Relaxed point defects in Mg2CuAlS4 (Pmn21)

Each is one defect in a periodic cell, named by the atoms that it adds and removes. Nearby atoms may have rearranged, and its site needn't be the most stable one. Unless it was free, the lattice is the bulk crystal's, which may come from another functional.

One interstitial Al atom (Al9Cu8Mg16S32, charge +3), loosely relaxed in r2SCAN:
65
Lattice="7.7384 6.6992 -6.3291 7.7384 -6.6992 -6.3291 -7.7384 6.6992 -6.3291" pbc="T T T"
S 7.739 5.74 -16.672
Mg 5.839 4.492 -15.787
Mg 9.639 4.493 -15.787
S 3.851 7.628 -13.474
S 1.955 4.472 -13.361
S 5.765 4.501 -13.345
S 9.722 4.502 -13.344
S 1.96 11.268 -13.346
Mg 2.185 2.047 -12.954
Cu 7.741 5.634 -12.661
Mg 1.946 8.918 -12.667
Mg 5.877 2.159 -12.64
Mg 9.599 2.161 -12.637
Al 3.891 5.54 -12.638
Cu 0.002 12.389 -12.647
Al -0.024 3.524 -11.545
S -1.711 2.375 -10.478
S 1.677 2.391 -10.477
S 3.836 -1.081 -10.37
S 11.647 -1.079 -10.376
S 3.878 5.62 -10.403
S 7.745 -0.954 -10.33
S -0.005 5.636 -10.307
S 7.737 5.777 -10.335
S 5.894 2.212 -10.193
S 9.594 2.213 -10.192
S -1.892 8.856 -10.223
S 1.887 8.854 -10.223
Mg 5.829 -2.184 -9.551
Mg 9.66 -2.188 -9.551
Al -0.011 1.097 -9.527
Al 7.744 1.128 -9.491
Mg 5.838 4.557 -9.464
Mg 9.636 4.558 -9.463
Cu -3.827 7.756 -9.515
Cu 3.822 7.752 -9.518
Al -0.004 7.887 -9.517
Cu 4.394 0.808 -9.318
Cu 11.119 0.824 -9.329
Mg -2.035 4.59 -9.303
Mg 2.027 4.602 -9.307
S -0.003 1.06 -7.299
S 0 7.662 -7.289
S 7.742 -5.525 -7.174
S 7.744 1.043 -7.223
S -3.667 7.534 -7.218
S 3.658 7.53 -7.222
S 3.898 0.923 -7.141
S 5.796 -2.233 -7.024
S 5.783 4.567 -7.018
S -1.962 4.414 -6.924
S 1.966 4.411 -6.927
Mg 5.552 -4.663 -6.659
Cu 7.75 -1.075 -6.393
Al 3.855 -1.161 -6.299
Mg 1.944 2.069 -6.262
Mg 5.802 2.217 -6.338
Al -3.847 5.497 -6.292
Al 3.851 5.495 -6.296
Cu 0.004 5.561 -6.312
Mg -1.941 2.074 -6.249
S 3.86 -1.076 -4.066
S -1.916 2.145 -3.789
S 1.92 2.145 -3.806
Al 0.006 1.145 -3.149

One interstitial Al atom (Al9Cu8Mg16S32, charge +2, atomic moments summing to 0.5 μB), loosely relaxed in r2SCAN:
65
Lattice="7.7384 6.6992 -6.3291 7.7384 -6.6992 -6.3291 -7.7384 6.6992 -6.3291" pbc="T T T"
S 7.739 5.731 -16.674
Mg 5.837 4.481 -15.811
Mg 9.642 4.481 -15.811
S 7.74 1.008 -13.589
S 3.886 7.653 -13.484
S 2.046 4.518 -13.403
S 5.797 4.502 -13.372
S 9.683 4.503 -13.372
S 1.981 11.213 -13.355
Mg 2.053 2.097 -12.907
Al 3.932 5.552 -12.673
Cu 7.739 5.611 -12.668
Mg 1.947 8.87 -12.666
Cu 0.001 12.273 -12.656
Mg 5.837 2.167 -12.649
Mg 9.642 2.168 -12.649
Al -0.002 3.481 -11.417
S 3.826 -1.07 -10.389
S 11.652 -1.069 -10.39
S 3.909 5.63 -10.421
S 7.739 5.739 -10.362
S 7.74 -0.963 -10.321
S -1.751 2.322 -10.34
S 1.748 2.323 -10.34
S 0.001 5.652 -10.282
S 5.886 2.194 -10.201
S 9.594 2.194 -10.201
S -1.888 8.836 -10.218
S 1.888 8.835 -10.218
Mg 5.805 -2.182 -9.539
Mg 9.674 -2.183 -9.539
Al -0.001 1.076 -9.474
Al 7.74 1.118 -9.485
Mg 5.845 4.538 -9.469
Mg 9.633 4.538 -9.469
Cu -3.849 7.757 -9.508
Cu 3.849 7.756 -9.509
Al 0 7.868 -9.492
Cu 4.273 0.873 -9.355
Cu 11.214 0.877 -9.359
Mg -2.053 4.613 -9.324
Mg 2.054 4.614 -9.325
S 7.74 -5.7 -7.251
S 0.001 1.059 -7.252
S 3.856 0.953 -7.153
S 7.74 1.018 -7.223
S -3.761 7.586 -7.199
S 3.761 7.585 -7.2
S 5.695 -2.181 -7.073
S 5.76 4.514 -7.025
S -1.965 4.478 -6.94
S 1.967 4.478 -6.941
Mg 5.687 -4.604 -6.583
Cu 7.742 -1.141 -6.393
Al 3.809 -1.147 -6.342
Mg -1.934 2.135 -6.269
Mg 1.937 2.135 -6.271
Mg 5.796 2.171 -6.336
Al -3.869 5.528 -6.306
Al 3.872 5.527 -6.307
Cu 0.001 5.603 -6.299
S 3.831 -1.069 -4.09
S -1.903 2.152 -3.823
S 1.905 2.151 -3.825
Al 0.001 1.108 -3.178

S in place of one Cu atom (Al8Cu7Mg16S33, charge +1), relaxed in r2SCAN:
64
Lattice="7.7384 6.6992 -6.3291 7.7384 -6.6992 -6.3291 -7.7384 6.6992 -6.3291" pbc="T T T"
S 7.74 5.729 -16.671
Mg 5.81 4.515 -15.861
Mg 9.673 4.524 -15.855
S 3.899 0.972 -13.516
S 11.578 0.963 -13.506
S 3.899 7.695 -13.497
S 5.816 4.535 -13.398
S 9.637 4.542 -13.395
S 1.986 11.283 -13.377
S 2.21 4.445 -13.324
Mg 5.821 2.178 -12.69
Mg 9.66 2.185 -12.694
Cu 7.725 5.65 -12.657
Mg 1.951 8.938 -12.722
Mg 1.968 2.085 -12.608
Al 4.018 5.645 -12.618
S 0.044 4.909 -12.306
S 3.872 -1.045 -10.421
S 11.603 -1.049 -10.403
S 3.9 5.667 -10.381
S 7.736 -0.914 -10.32
S 9.645 2.198 -10.25
S 0.036 5.613 -10.288
S 7.743 5.771 -10.338
S -1.905 8.858 -10.259
S 1.926 8.868 -10.258
S -1.9 2.126 -10.188
S 1.903 2.121 -10.182
S 5.835 2.202 -10.246
Al 0.014 7.93 -9.586
Mg 5.812 -2.141 -9.517
Mg 9.652 -2.137 -9.511
Al -0.001 1.107 -9.479
Cu 3.907 1.084 -9.487
Cu 11.574 1.088 -9.486
Al 7.74 1.21 -9.508
Mg -2.044 4.416 -9.457
Mg 5.85 4.53 -9.478
Mg 9.645 4.529 -9.491
Cu 3.897 7.811 -9.479
Mg 2.078 4.399 -9.428
S 7.741 1.235 -7.302
S 0.003 7.729 -7.344
S 7.735 -5.603 -7.245
S 3.835 0.989 -7.171
S -0.001 1.091 -7.227
S 5.507 -2.266 -7.044
S -1.965 4.549 -7.037
S 1.968 4.541 -7.015
S 5.754 4.574 -7.036
Mg 5.785 2.222 -6.394
Mg 5.766 -4.593 -6.291
Al 3.729 -1.074 -6.312
Mg -1.93 2.218 -6.304
Mg 1.933 2.206 -6.292
Al -3.857 5.59 -6.345
Cu 0 5.63 -6.318
Al 3.861 5.584 -6.33
Cu 7.739 5.651 -6.331
S 3.853 -1.036 -4.069
S -1.887 2.205 -3.857
S 1.895 2.207 -3.843
Cu 3.856 1.104 -3.162
Al 0.002 1.16 -3.167

S in place of one Mg atom (Al8Cu8Mg15S33, charge +2), loosely relaxed in r2SCAN:
64
Lattice="7.7384 6.6992 -6.3291 7.7384 -6.6992 -6.3291 -7.7384 6.6992 -6.3291" pbc="T T T"
S 7.748 5.739 -16.667
Mg 5.833 4.508 -15.814
Mg 9.669 4.506 -15.823
Cu 3.874 7.789 -15.822
S 7.742 1.043 -13.576
S 11.643 0.976 -13.498
S 3.823 7.598 -13.508
S 1.819 4.537 -13.387
S 5.744 4.484 -13.351
S 9.702 4.528 -13.369
S 1.956 11.224 -13.365
Mg 9.686 2.173 -12.667
S 1.738 2.514 -12.747
Cu 7.732 5.598 -12.654
Mg 5.788 2.131 -12.636
Al 3.937 5.562 -12.603
Mg 1.941 8.878 -12.635
S 11.639 -1.058 -10.386
S 3.848 -1.038 -10.421
S 3.855 5.615 -10.383
S 7.72 -0.98 -10.339
S 0 5.717 -10.326
S 7.748 5.717 -10.331
S 9.64 2.149 -10.21
S -1.883 2.167 -10.179
S 5.849 2.155 -10.181
S -1.869 8.871 -10.218
S 1.909 8.855 -10.191
S 1.934 2.167 -9.998
Mg 9.663 -2.211 -9.674
Mg 5.783 -2.185 -9.523
Al -0.018 1.11 -9.462
Al 7.753 1.116 -9.515
Mg -1.929 4.512 -9.465
Mg 5.819 4.505 -9.493
Mg 9.674 4.484 -9.494
Cu -3.824 7.725 -9.522
Al 0.012 7.824 -9.499
Cu 3.877 7.769 -9.487
Cu 3.839 1.093 -9.425
Mg 1.91 4.551 -9.407
S 7.828 -5.58 -7.254
S 7.758 1.042 -7.252
S -3.82 7.612 -7.291
S -0.026 1.043 -7.211
S 5.749 -2.176 -7.062
S 3.896 0.976 -7.14
S -1.991 4.516 -7.016
S 1.999 4.549 -6.976
S 5.82 4.597 -7.035
Mg 1.937 2.18 -6.378
Mg 5.781 -4.485 -6.282
Al 3.856 -1.144 -6.349
Cu 7.662 -1.055 -6.311
Mg -1.984 2.158 -6.326
Mg 5.837 2.218 -6.336
Al -3.892 5.561 -6.346
Cu -0.016 5.599 -6.337
Al 3.901 5.597 -6.312
Cu 7.754 5.721 -6.348
S 3.871 -1.099 -4.099
S 1.945 2.132 -3.916
S -1.881 2.154 -3.864
Al 0.038 1.132 -3.277

S in place of one Mg atom (Al8Cu8Mg15S33, charge -2), relaxed in r2SCAN:
64
Lattice="7.7384 6.6992 -6.3291 7.7384 -6.6992 -6.3291 -7.7384 6.6992 -6.3291" pbc="T T T"
S 7.72 5.697 -16.661
Mg 9.646 4.474 -15.859
Mg 5.806 4.512 -15.759
Cu 3.907 7.731 -15.789
S 11.63 0.961 -13.473
S 7.74 1.071 -13.526
S 4.001 7.613 -13.476
S 2.726 3.52 -13.385
S 9.709 4.49 -13.392
S 1.586 5.347 -13.44
S 5.936 4.543 -13.326
S 1.99 11.136 -13.315
Mg 5.704 2.164 -12.691
Al 3.881 5.413 -12.732
Mg 2.018 8.762 -12.665
Mg 9.698 2.165 -12.625
Cu 7.829 5.62 -12.601
S 3.87 -1.112 -10.388
S 11.581 -1.117 -10.396
S 3.836 5.584 -10.45
S 7.749 -1.023 -10.324
S 7.728 5.681 -10.293
S -1.881 2.128 -10.207
S 1.881 2.131 -10.191
S 5.827 2.116 -10.218
S 9.628 2.115 -10.169
S -0.087 5.721 -10.242
S 1.87 8.8 -10.196
S -1.924 8.861 -10.161
Mg 1.897 4.423 -9.556
Mg 5.813 -2.229 -9.501
Al 0.056 1.118 -9.511
Cu 3.799 1.067 -9.495
Al 7.711 1.08 -9.51
Mg 5.77 4.467 -9.509
Cu 3.864 7.704 -9.48
Mg 9.692 -2.299 -9.364
Mg -1.984 4.446 -9.44
Mg 9.631 4.468 -9.424
Al -0.039 7.818 -9.448
S 7.862 -5.621 -7.233
S 3.874 0.927 -7.152
S 0.028 1.025 -7.24
S 7.662 1.193 -7.24
S -3.823 7.538 -7.214
S 1.971 4.547 -7.073
S 5.684 -2.222 -7.044
S -1.961 4.453 -6.997
S 5.737 4.534 -7.043
Mg 1.941 2.19 -6.395
Mg 5.925 -4.599 -6.343
Al 3.83 -1.17 -6.331
Mg -1.87 2.129 -6.269
Mg 5.723 2.222 -6.269
Al -3.859 5.542 -6.328
Cu -0.011 5.611 -6.313
Al 3.853 5.561 -6.33
Cu 7.745 5.672 -6.343
Cu 7.33 -0.891 -6.178
S 3.825 -1.146 -4.08
S 1.867 2.117 -3.957
S -1.887 2.112 -3.829
Cu 3.808 0.996 -3.156
Al 0.023 1.078 -3.092

S in place of one Mg atom (Al8Cu8Mg15S33, charge -4), loosely relaxed in r2SCAN:
64
Lattice="7.7384 6.6992 -6.3291 7.7384 -6.6992 -6.3291 -7.7384 6.6992 -6.3291" pbc="T T T"
S 7.638 5.728 -16.742
Mg 5.775 4.438 -15.906
Mg 9.601 4.657 -15.846
Cu 3.91 7.687 -15.773
S 7.595 1.137 -13.556
S 1.86 4.715 -13.615
S 5.769 4.503 -13.526
S 3.849 7.567 -13.487
S 11.611 1.079 -13.42
S 9.698 4.544 -13.39
S 1.953 11.134 -13.348
Mg 9.592 2.19 -12.67
Mg 5.455 2.211 -12.561
Cu 7.655 5.445 -12.579
Cu 0.013 5.611 -12.626
Mg 2.005 8.792 -12.591
Al 3.76 5.311 -12.528
S 3.718 3.373 -11.285
S 3.869 -1.091 -10.477
S 11.597 -1.116 -10.509
S 7.83 -1.039 -10.4
S 3.805 6.218 -10.353
S 7.606 5.636 -10.285
S 0.024 5.714 -10.304
S -1.941 8.805 -10.319
S -1.93 2.139 -10.23
S 9.73 2.127 -10.215
S 6.108 1.984 -10.119
S 1.748 9.014 -10.149
Mg 5.443 4.418 -9.805
Mg 2.133 4.45 -9.747
Mg 9.703 -2.386 -9.593
Mg 5.855 -2.07 -9.479
Cu 4.01 0.994 -9.473
S 1.729 1.995 -9.472
Mg -1.899 4.467 -9.483
Mg 9.557 4.459 -9.46
Al -0.072 7.823 -9.48
Al 7.939 0.996 -9.442
Cu 3.834 8.217 -9.379
Al -0.198 1.015 -9.315
S -3.913 7.529 -7.362
S 7.877 -5.609 -7.303
S 7.775 1.079 -7.191
S 1.967 4.635 -7.178
S 5.684 4.55 -7.224
S -0.271 0.898 -7.063
S 3.93 0.892 -7.122
S 5.766 -2.178 -7.031
S -1.979 4.45 -7.041
Mg 1.812 2.154 -6.873
Cu 7.661 5.668 -6.464
Mg 5.963 -4.561 -6.384
Mg 5.807 2.24 -6.444
Al -3.886 5.575 -6.443
Al 3.845 5.605 -6.436
Cu -0.013 5.665 -6.399
Al 3.872 -1.188 -6.315
Mg -2.105 2.14 -6.211
S 1.842 2.047 -4.194
S 3.828 -1.216 -4.078
S -1.829 2.304 -3.802
Cu 3.76 1.007 -3.295
Al 0.022 1.088 -3.178

S in place of one Mg atom (Al8Cu8Mg15S33, charge +1, atomic moments summing to 0.8 μB), loosely relaxed in r2SCAN:
64
Lattice="7.7384 6.6992 -6.3291 7.7384 -6.6992 -6.3291 -7.7384 6.6992 -6.3291" pbc="T T T"
S 7.76 5.743 -16.68
Mg 5.842 4.528 -15.809
Mg 9.679 4.512 -15.83
Cu 3.891 7.781 -15.825
S 7.745 1.054 -13.564
S 11.639 0.983 -13.488
S 3.849 7.614 -13.507
S 5.754 4.49 -13.354
S 9.717 4.532 -13.376
S 1.864 4.63 -13.388
S 1.991 11.2 -13.366
Mg 5.757 2.124 -12.659
Mg 9.69 2.183 -12.665
Cu 7.734 5.589 -12.658
Cu 0.035 12.318 -12.685
Al 3.917 5.552 -12.629
Mg 1.956 8.867 -12.631
S 1.395 2.625 -12.54
S 3.871 -1.061 -10.423
S 11.636 -1.066 -10.397
S 3.866 5.621 -10.395
S 7.738 -0.978 -10.328
S -0.003 5.732 -10.331
S 7.748 5.692 -10.345
S 9.65 2.146 -10.21
S -1.869 2.163 -10.202
S 5.858 2.152 -10.201
S -1.88 8.878 -10.193
S 1.905 8.855 -10.185
S 1.966 2.166 -10.046
Mg 9.674 -2.216 -9.604
Mg 5.804 -2.192 -9.515
Al 0.008 1.123 -9.482
Cu 3.889 1.062 -9.452
Al 7.755 1.123 -9.517
Mg -1.92 4.507 -9.473
Mg 5.816 4.494 -9.497
Mg 9.673 4.48 -9.487
Cu -3.853 7.741 -9.48
Al 0.008 7.824 -9.484
Cu 3.886 7.766 -9.478
Mg 1.918 4.551 -9.436
S 7.773 -5.678 -7.289
S 7.74 1.102 -7.253
S -0.011 1.037 -7.234
S -3.847 7.611 -7.248
S 5.761 -2.167 -7.056
S 3.888 0.968 -7.15
S -1.965 4.502 -7.026
S 1.997 4.552 -7.002
S 5.792 4.565 -7.041
Mg 1.938 2.187 -6.387
Al -3.858 5.57 -6.358
Mg 5.831 -4.502 -6.317
Al 3.866 -1.14 -6.344
Cu 7.672 -0.995 -6.331
Mg -1.961 2.156 -6.335
Mg 5.802 2.213 -6.317
Cu -0.01 5.612 -6.323
Al 3.894 5.595 -6.324
S 3.871 -1.096 -4.087
S -1.874 2.149 -3.877
S 1.921 2.136 -3.924
Al 0.029 1.101 -3.259

S in place of one Mg atom (Al8Cu8Mg15S33, charge -1, atomic moments summing to 0.8 μB), relaxed in r2SCAN:
64
Lattice="7.7384 6.6992 -6.3291 7.7384 -6.6992 -6.3291 -7.7384 6.6992 -6.3291" pbc="T T T"
S 7.732 5.699 -16.67
Mg 5.815 4.517 -15.78
Mg 9.651 4.474 -15.848
Cu 3.892 7.714 -15.778
S 11.632 0.957 -13.473
S 7.747 1.064 -13.533
S 3.974 7.613 -13.465
S 2.716 3.473 -13.367
S 9.707 4.492 -13.381
S 1.61 5.279 -13.43
S 5.898 4.541 -13.337
S 1.989 11.15 -13.33
Mg 5.735 2.156 -12.676
Al 3.884 5.435 -12.693
Mg 2.009 8.792 -12.654
Mg 9.703 2.159 -12.624
Cu 7.807 5.617 -12.61
S 3.869 -1.109 -10.387
S 11.579 -1.125 -10.389
S 3.836 5.584 -10.432
S 7.743 -1.018 -10.324
S 7.725 5.675 -10.301
S -1.894 2.118 -10.208
S 1.881 2.142 -10.199
S 5.829 2.123 -10.209
S 9.633 2.116 -10.168
S -0.07 5.712 -10.246
S 1.876 8.806 -10.191
S -1.923 8.858 -10.16
Mg 5.808 -2.234 -9.505
Al 0.046 1.117 -9.524
Cu 3.787 1.077 -9.505
Al 7.715 1.087 -9.513
Mg 1.905 4.428 -9.522
Mg 5.774 4.47 -9.496
Cu 3.866 7.712 -9.478
Al -0.03 7.82 -9.453
Mg 9.669 -2.309 -9.42
Mg -1.983 4.44 -9.448
Mg 9.639 4.468 -9.441
S 0.015 1.02 -7.254
S 7.877 -5.603 -7.244
S 3.887 0.932 -7.164
S 7.676 1.173 -7.238
S -3.823 7.552 -7.189
S 1.971 4.542 -7.056
S 5.69 -2.225 -7.042
S -1.965 4.46 -7.004
S 5.753 4.551 -7.032
Mg 1.94 2.179 -6.417
Cu 7.754 5.697 -6.354
Mg 5.919 -4.608 -6.344
Al 3.831 -1.162 -6.331
Mg -1.882 2.134 -6.279
Mg 5.737 2.234 -6.274
Al -3.862 5.533 -6.322
Cu -0.015 5.603 -6.317
Al 3.853 5.563 -6.323
Cu 7.345 -0.903 -6.176
S 3.833 -1.113 -4.073
S 1.863 2.106 -3.975
S -1.89 2.111 -3.839
Cu 3.79 1.028 -3.112
Al 0.012 1.073 -3.109

S in place of one Mg atom (Al8Cu8Mg15S33, charge -3, atomic moments summing to 0.8 μB), loosely relaxed in r2SCAN:
64
Lattice="7.7384 6.6992 -6.3291 7.7384 -6.6992 -6.3291 -7.7384 6.6992 -6.3291" pbc="T T T"
S 7.621 5.683 -16.732
Mg 5.756 4.409 -15.874
Mg 9.62 4.646 -15.857
Cu 3.901 7.676 -15.814
S 7.606 1.137 -13.557
S 11.608 1.035 -13.46
S 5.723 4.505 -13.464
S 1.918 4.585 -13.499
S 3.829 7.621 -13.527
S 9.696 4.538 -13.4
S 1.954 11.164 -13.353
Mg 9.612 2.181 -12.679
Cu 7.66 5.443 -12.574
Al 3.774 5.453 -12.618
Cu 0.049 5.576 -12.636
Mg 1.98 8.835 -12.604
Mg 5.496 2.208 -12.547
S 3.746 3.278 -11.034
S 11.586 -1.14 -10.481
S 3.869 -1.005 -10.466
S 7.862 -1.082 -10.375
S 3.836 6.147 -10.425
S 7.623 5.636 -10.282
S 0.017 5.714 -10.305
S -1.939 8.793 -10.313
S -1.956 2.137 -10.245
S 9.742 2.132 -10.223
S 1.769 8.989 -10.158
S 6.186 1.977 -10.135
Cu 3.865 1.338 -9.771
Mg 5.524 4.408 -9.718
Mg 2.084 4.482 -9.694
Mg 9.718 -2.427 -9.526
Mg 5.842 -2.072 -9.492
S 1.622 2.02 -9.467
Mg -1.911 4.469 -9.488
Mg 9.587 4.471 -9.472
Al -0.071 7.816 -9.479
Al 7.993 0.952 -9.439
Cu 3.838 8.172 -9.437
Al -0.274 0.959 -9.325
S 7.864 -5.606 -7.304
S -3.928 7.591 -7.323
S 3.925 0.905 -7.215
S 7.799 1.035 -7.193
S 5.697 4.527 -7.187
S 1.968 4.619 -7.16
S -0.289 0.883 -7.069
S 5.767 -2.179 -7.042
S -1.988 4.485 -7.036
Mg 1.807 2.139 -6.833
Cu 7.666 5.675 -6.457
Mg 5.94 -4.566 -6.4
Mg 5.812 2.197 -6.444
Al -3.893 5.613 -6.434
Al 3.848 5.58 -6.412
Cu -0.007 5.665 -6.379
Al 3.873 -1.164 -6.348
Mg -2.099 2.171 -6.232
S 1.843 2.036 -4.187
S 3.839 -1.184 -4.103
S -1.845 2.291 -3.82
Cu 3.773 1.008 -3.266
Al 0.019 1.084 -3.177

S in place of one Al atom (Al7Cu8Mg16S33, charge +1), loosely relaxed in r2SCAN:
64
Lattice="7.7384 6.6992 -6.3291 7.7384 -6.6992 -6.3291 -7.7384 6.6992 -6.3291" pbc="T T T"
S 7.738 5.742 -16.733
Mg 5.787 4.521 -15.815
Mg 9.689 4.522 -15.815
S 7.738 1.049 -13.57
S 3.884 0.953 -13.509
S 11.593 0.953 -13.508
S 3.842 7.654 -13.494
S 1.971 4.514 -13.358
S 5.762 4.541 -13.367
S 9.715 4.541 -13.367
S 1.976 11.238 -13.35
Mg 1.972 2.17 -12.666
Mg 5.801 2.18 -12.668
Mg 9.674 2.18 -12.669
Cu 0 5.611 -12.651
Al 3.855 5.559 -12.661
Cu 0 12.319 -12.654
Cu 7.74 5.634 -12.629
Mg 1.926 8.88 -12.645
S 3.889 -1.073 -10.408
S 11.587 -1.072 -10.408
S 3.878 5.651 -10.409
S 7.739 -0.971 -10.331
S 0 5.719 -10.332
S 7.739 5.738 -10.331
S -2.117 2.165 -10.185
S 2.119 2.166 -10.186
S 5.88 2.188 -10.212
S 9.597 2.186 -10.212
S -1.883 8.877 -10.195
S 1.884 8.877 -10.195
Mg 5.826 -2.195 -9.482
Mg 9.65 -2.196 -9.483
Cu 3.974 1.078 -9.497
Al 7.738 1.114 -9.491
Cu 11.503 1.078 -9.496
S -0.002 1.229 -9.494
Mg -1.944 4.54 -9.485
Mg 1.945 4.538 -9.487
Mg 5.807 4.524 -9.483
Mg 9.671 4.523 -9.482
Al 0 7.817 -9.492
Cu 3.861 7.792 -9.499
S 7.74 -5.624 -7.242
S -0.001 1.006 -7.215
S 3.896 0.955 -7.166
S 7.738 1.051 -7.238
S 5.766 -2.185 -7.028
S -1.97 4.519 -7.038
S 1.969 4.519 -7.039
S 5.762 4.538 -7.021
Mg 5.768 -4.53 -6.337
Al 3.882 -1.138 -6.332
Mg -1.99 2.188 -6.327
Mg 1.99 2.188 -6.327
Mg 5.811 2.18 -6.315
Al -3.852 5.568 -6.335
Cu 0 5.614 -6.317
Al 3.852 5.567 -6.335
S 3.861 -1.05 -4.079
S -1.89 2.161 -3.88
S 1.889 2.16 -3.879
Al -0.001 1.137 -3.175
Cu 3.876 1.093 -3.171

Cu in place of one S atom (Al8Cu9Mg16S31, charge +1), relaxed in r2SCAN:
64
Lattice="7.7384 6.6992 -6.3291 7.7384 -6.6992 -6.3291 -7.7384 6.6992 -6.3291" pbc="T T T"
S 7.738 5.715 -16.679
Mg 5.819 4.491 -15.84
Mg 9.658 4.49 -15.84
Cu 3.881 7.768 -15.83
S 3.887 0.976 -13.51
S 11.589 0.977 -13.51
S 7.74 1.1 -13.474
S 3.879 7.681 -13.511
S 5.762 4.535 -13.379
S 9.716 4.537 -13.38
S 2.008 11.243 -13.363
S 1.998 4.508 -13.312
Mg 1.939 2.128 -12.658
Al 3.901 5.6 -12.664
Cu 7.738 5.612 -12.657
Mg 5.763 2.216 -12.607
Mg 9.715 2.218 -12.606
Mg 1.978 8.907 -12.64
S 3.874 -1.075 -10.422
S 11.603 -1.074 -10.422
S 3.836 5.648 -10.413
S 7.739 5.718 -10.343
S -1.879 2.166 -10.212
S 1.881 2.163 -10.212
S 5.836 2.178 -10.163
S 9.64 2.178 -10.162
S -1.874 8.813 -10.194
S 1.874 8.811 -10.193
S 7.739 -0.975 -10.104
Mg -1.823 4.546 -9.66
Mg 1.828 4.542 -9.662
Mg 5.761 -2.229 -9.453
Mg 9.717 -2.229 -9.452
Al 0 1.105 -9.508
Cu 3.859 1.066 -9.5
Mg 5.791 4.537 -9.483
Mg 9.687 4.537 -9.483
Al -0.001 7.76 -9.483
Cu 3.879 7.789 -9.498
Al 7.738 1.189 -9.447
Cu 0.006 5.711 -8.326
S 7.738 -5.645 -7.276
S 0.001 1.047 -7.256
S 3.859 0.981 -7.181
S 7.739 1.115 -7.184
S -1.906 4.575 -7.089
S 1.906 4.576 -7.09
S 5.74 -2.192 -6.984
S 5.731 4.544 -7.034
Cu 7.738 -1.139 -6.906
Mg -1.92 2.201 -6.365
Mg 1.921 2.202 -6.365
Al -3.838 5.59 -6.353
Al 3.838 5.59 -6.354
Mg 5.799 -4.571 -6.328
Al 3.839 -1.099 -6.333
Mg 5.761 2.207 -6.312
Cu 7.738 5.621 -6.336
Cu -0.005 5.61 -5.966
S 3.905 -1.052 -4.082
S -1.894 2.161 -3.905
S 1.894 2.161 -3.905
Al 0 1.12 -3.204
Cu 3.86 1.089 -3.169

Cu in place of one S atom (Al8Cu9Mg16S31, charge +3), loosely relaxed in r2SCAN:
64
Lattice="7.7384 6.6992 -6.3291 7.7384 -6.6992 -6.3291 -7.7384 6.6992 -6.3291" pbc="T T T"
S 7.704 5.762 -16.662
Mg 5.796 4.404 -15.905
Mg 9.653 4.441 -15.891
Cu 4.058 7.811 -15.815
S 7.747 1.101 -13.663
S 11.584 0.973 -13.552
Mg 2.032 2.241 -13.644
S 3.987 0.951 -13.513
S 5.77 4.535 -13.457
S 3.918 7.692 -13.529
S 9.778 4.491 -13.413
S 1.974 4.615 -13.401
S 1.975 11.255 -13.349
Mg 5.849 2.215 -12.66
Al 3.897 5.581 -12.733
Mg 1.948 8.892 -12.725
Cu 0.002 12.277 -12.654
Mg 9.666 2.122 -12.622
Cu 7.586 5.637 -12.619
S 3.971 5.634 -10.489
S 3.809 -1.022 -10.401
S 11.668 -1.008 -10.395
S 7.713 -0.893 -10.391
S -1.947 2.364 -10.368
S -0.008 5.76 -10.377
S 7.777 5.758 -10.362
S -1.971 8.832 -10.314
S 1.866 8.828 -10.273
S 5.933 2.238 -10.219
S 9.722 2.166 -10.187
Al -0.078 7.869 -9.594
Mg 5.809 -2.108 -9.522
Mg 9.645 -1.994 -9.519
Al 7.804 1.17 -9.517
Mg 9.683 4.516 -9.476
Mg 5.864 4.56 -9.474
Cu 3.823 7.742 -9.534
Mg -1.913 4.629 -9.409
Al -0.868 0.817 -9.317
Cu 4.418 0.85 -9.335
Mg 2.014 5.436 -9.206
Cu 1.765 -0.014 -7.426
S 7.742 1.083 -7.276
S -0.071 1.217 -7.279
S 7.742 -5.685 -7.238
S 3.802 0.966 -7.166
S 5.827 -2.111 -7.077
S -1.972 4.539 -6.985
S 1.991 4.612 -6.971
S 5.767 4.564 -7.043
Mg 5.802 -4.474 -6.501
Mg 5.822 2.228 -6.415
Cu -0.037 5.707 -6.36
Al 3.957 -1.186 -6.297
Cu 7.755 -1.028 -6.347
Al -3.873 5.584 -6.331
Al 3.917 5.622 -6.308
Mg -2.039 2.253 -6.183
Mg 1.967 2.366 -6.19
S 3.867 -1.046 -4.074
S -1.935 2.208 -3.787
S 1.858 2.247 -3.738
Al -0.07 1.114 -3.155
Cu 3.86 1.068 -3.161
